Relaxed point defects in Hg3Li6Al4SiS14 (P3)

Each is one defect in a periodic cell, named by the atoms that it adds and removes. Nearby atoms may have rearranged, and its site needn't be the most stable one. Unless it was free, the lattice is the bulk crystal's, which may come from another functional.

P in place of one S atom (Al8Hg6Li12PS27Si2, charge -1), loosely relaxed in r2SCAN:
56
Lattice="10.2784 0 0 5.1392 8.9013 0 0 0 12.8341" pbc="T T T"
Hg 2.899 3.515 0.236
Hg 6.76 4.673 0.212
Hg 5.752 0.744 0.252
S 9.179 4.301 0.765
S 12.233 5.784 0.769
S 9.411 7.695 0.771
S 8.206 0.511 0.902
S 1.48 1.514 0.896
P 5.161 2.994 0.889
S 5.707 6.881 0.903
Al 8.229 0.503 3.104
Al 1.459 1.524 3.101
Al 5.726 6.887 3.107
Al 5.146 2.975 3.193
Li 8.852 4.298 3.235
Li 12.41 5.522 3.237
Li 9.574 7.994 3.239
S 6.088 0.987 3.91
S 9.676 2.063 3.923
S 2.954 3.148 3.898
S 6.385 4.784 3.906
S 13.931 7.349 3.927
S 7.229 8.399 3.927
S 10.278 5.934 4.304
Li 9.72 2.108 6.344
Li 13.843 7.348 6.346
Li 7.257 8.312 6.342
Si 10.28 5.929 6.398
Hg 2.698 3.466 6.529
Hg 6.815 4.851 6.536
Hg 5.894 0.608 6.55
S 9.15 4.306 7.209
S 12.243 5.753 7.214
S 9.436 7.718 7.215
S 8.247 0.562 7.318
S 1.507 1.454 7.318
S 5.153 2.993 7.316
S 5.64 6.881 7.319
Al 8.219 0.522 9.542
Al 1.482 1.527 9.542
Al 5.714 6.872 9.542
Al 5.141 2.973 9.575
Li 8.832 4.3 9.711
Li 12.416 5.504 9.712
Li 9.587 8.013 9.713
S 6.085 1.001 10.267
S 9.689 2.066 10.334
S 2.964 3.147 10.26
S 6.375 4.776 10.26
S 13.921 7.36 10.337
S 7.224 8.387 10.335
S 10.276 5.937 10.696
Li 9.677 2.086 12.781
Si 10.279 5.928 12.797
Li 13.886 7.326 12.782
Li 7.257 8.362 12.774

P in place of one S atom (Al8Hg6Li12PS27Si2, charge +1), loosely relaxed in r2SCAN:
56
Lattice="10.2784 0 0 5.1392 8.9013 0 0 0 12.8341" pbc="T T T"
Hg 6.058 0.196 0.2
Hg 2.993 3.439 0.155
S 12.204 5.824 0.742
S 9.271 4.238 0.814
S 9.33 7.678 0.759
S 8.3 0.676 0.873
S 1.639 1.455 0.876
P 5.193 4.052 1.07
S 5.413 6.204 1.12
Al 8.21 0.603 3.128
Al 1.483 1.558 3.096
Li 12.368 5.54 3.224
Al 5.163 3.174 3.315
Li 8.808 4.354 3.33
Al 5.618 6.799 3.335
Li 9.54 8.024 3.273
S 6.034 1.1 3.75
S 7.159 8.372 3.83
S 9.702 2.116 3.885
S 2.948 3.187 3.9
S 13.82 7.43 3.943
S 6.414 4.836 4.175
S 10.275 5.98 4.284
Li 9.749 2.065 6.32
Li 7.218 8.286 6.285
Si 10.294 5.953 6.375
Li 13.796 7.385 6.361
Hg 5.839 0.614 6.563
Hg 2.64 3.504 6.59
Hg 6.898 4.87 6.823
S 9.237 4.273 7.175
S 12.244 5.798 7.22
S 9.388 7.719 7.18
S 8.198 0.597 7.312
S 1.541 1.428 7.313
S 5.127 2.991 7.303
S 5.592 6.884 7.338
Al 8.194 0.53 9.533
Al 1.471 1.518 9.528
Al 5.096 2.935 9.542
Al 5.681 6.914 9.546
Li 8.921 4.28 9.589
Li 12.395 5.524 9.71
Li 9.549 8.016 9.667
S 6.404 4.739 10.166
S 6.068 1.013 10.342
S 9.68 2.073 10.307
S 2.948 3.15 10.281
S 13.906 7.378 10.377
S 7.198 8.38 10.359
S 10.229 5.944 10.687
Hg 7.158 4.024 12.475
Li 9.909 2.129 12.684
Li 7.158 8.219 12.737
Si 10.268 5.9 12.772
Li 13.866 7.35 12.799

P in place of one S atom (Al8Hg6Li12PS27Si2, charge +3), loosely relaxed in r2SCAN:
56
Lattice="10.2784 0 0 5.1392 8.9013 0 0 0 12.8341" pbc="T T T"
Hg 6.697 4.793 0.036
S 8.037 0.622 0.587
S 9.374 7.753 0.825
S 4.996 2.927 0.882
S 9.014 4.36 0.888
S 12.125 5.748 0.9
S 5.582 6.866 0.892
S 11.101 1.496 1.769
Al 7.83 0.632 2.719
Li 11.945 4.592 3.002
Al 5.945 6.877 3.044
Al 5.153 3.037 3.129
Li 9.906 7.905 3.234
Li 8.617 4.829 3.268
Al 2.099 1.245 3.567
P 9.957 1.362 3.581
S 6.03 1.072 3.873
S 6.28 4.826 3.933
S 14.424 8.16 3.881
S 7.632 8.048 4.037
S 3.131 3.09 4.126
S 10.494 5.861 4.294
Li 13.87 7.425 6.308
Si 10.382 5.912 6.388
Li 7.29 8.204 6.443
Li 9.861 2.094 6.509
Hg 5.869 0.601 6.796
Hg 6.959 4.954 6.75
Hg 2.756 3.577 6.885
S 9.261 4.267 7.16
S 12.326 5.866 7.238
S 9.46 7.662 7.187
S 8.279 0.596 7.302
S 1.675 1.425 7.32
S 5.251 3.038 7.296
S 5.6 6.866 7.363
Al 8.266 0.494 9.53
Al 1.484 1.461 9.54
Al 5.202 2.978 9.533
Li 8.869 4.273 9.65
Al 5.695 6.876 9.593
Li 12.368 5.589 9.675
Li 9.524 7.93 9.666
S 6.055 0.957 10.166
S 2.998 3.148 10.237
S 9.722 2.06 10.311
S 6.408 4.758 10.289
S 13.904 7.345 10.373
S 7.219 8.371 10.405
S 10.239 5.898 10.757
Hg 5.654 0.574 12.633
Hg 2.98 3.944 12.581
Li 9.536 2.271 12.673
Si 10.16 5.935 12.828
Li 13.758 7.343 12.774
Li 7.156 8.337 12.809

P in place of one S atom (Al8Hg6Li12PS27Si2, charge +2, atomic moments summing to 0.5 μB), relaxed in r2SCAN:
56
Lattice="10.2784 0 0 5.1392 8.9013 0 0 0 12.8341" pbc="T T T"
Hg 2.703 3.519 0.112
Hg 6.812 4.91 0.1
Hg 5.97 0.712 0.166
S 9.405 7.794 0.529
S 9.136 4.341 0.769
S 12.222 5.803 0.768
S 8.292 0.603 0.928
S 1.537 1.499 0.919
S 5.148 3.047 0.919
S 5.577 6.863 0.944
Li 9.38 8.368 2.861
Al 8.235 0.581 3.132
Al 1.428 1.599 3.117
Li 8.63 4.199 3.119
Li 12.61 5.572 3.126
Al 5.679 6.927 3.145
Al 5.123 3.065 3.151
S 6.04 1.055 3.812
S 2.939 3.238 3.863
S 6.363 4.825 3.919
S 7.178 8.459 3.91
S 9.663 2.156 3.966
S 13.888 7.427 3.967
P 10.04 6.444 4.644
Li 7.141 8.289 6.31
Hg 6.223 1.013 6.374
Li 9.727 1.932 6.391
Li 13.837 7.171 6.356
S 9.618 7.57 6.4
Hg 2.751 3.245 6.452
Hg 6.826 4.856 6.569
Si 10.409 5.561 6.629
S 9.096 4.112 7.328
S 12.345 5.545 7.333
S 5.646 6.832 7.349
S 8.298 0.335 7.375
S 1.51 1.368 7.363
S 5.145 3.004 7.382
Al 8.241 0.446 9.607
Al 1.481 1.473 9.584
Al 5.149 2.927 9.648
Al 5.704 6.817 9.578
Li 8.806 4.207 9.837
Li 12.484 5.419 9.818
S 6.104 0.971 10.308
S 2.983 3.084 10.333
S 6.384 4.725 10.321
S 7.205 8.328 10.343
S 9.695 2.006 10.366
S 13.924 7.291 10.386
Li 9.558 8.079 10.606
S 10.309 5.849 10.662
Si 10.28 5.924 12.747
Li 7.096 8.331 12.744
Li 9.751 2.145 12.768
Li 13.825 7.386 12.772
